Relaxed crystal structures

K2PdTe2 (Cmc21), relaxed in r2SCAN:
{"group": "Cmc2_1", "cell": {"a": 4.032, "b": 12.761, "c": 13.119}, "sites": [["K", "4a", 0, 0.4327, 0.396], ["K", "4a", 0, 0.8223, 0.1151], ["Pd", "4a", 0, 0.1299, 0.2698], ["Te", "4a", 0, 0.7085, 0.3784], ["Te", "4a", 0, 0.5516, 0.1606]]}

Li2PdS2 (Cmc21), relaxed in r2SCAN:
{"group": "Cmc2_1", "cell": {"a": 3.457, "b": 8.408, "c": 11.753}, "sites": [["Li", "4a", 0, 0.4093, 0.385], ["Li", "4a", 0, 0.868, 0.0701], ["Pd", "4a", 0, 0.1399, 0.2329], ["S", "4a", 0, 0.6974, 0.3639], ["S", "4a", 0, 0.5839, 0.1034]]}

Na2PdS2 (Immm), no spin, relaxed in r2SCAN:
{"group": "Immm", "cell": {"a": 3.515, "b": 6.711, "c": 8.353}, "sites": [["Na", "4i", 0, 0, 0.3032], ["Pd", "2b", 0, 0.5, 0.5], ["S", "4g", 0, 0.2355, 0]]}

Na2PtS2 (Immm), relaxed in r2SCAN:
{"group": "Immm", "cell": {"a": 3.526, "b": 6.701, "c": 8.42}, "sites": [["Na", "4i", 0, 0, 0.3002], ["Pt", "2b", 0, 0.5, 0.5], ["S", "4g", 0, 0.2337, 0]]}
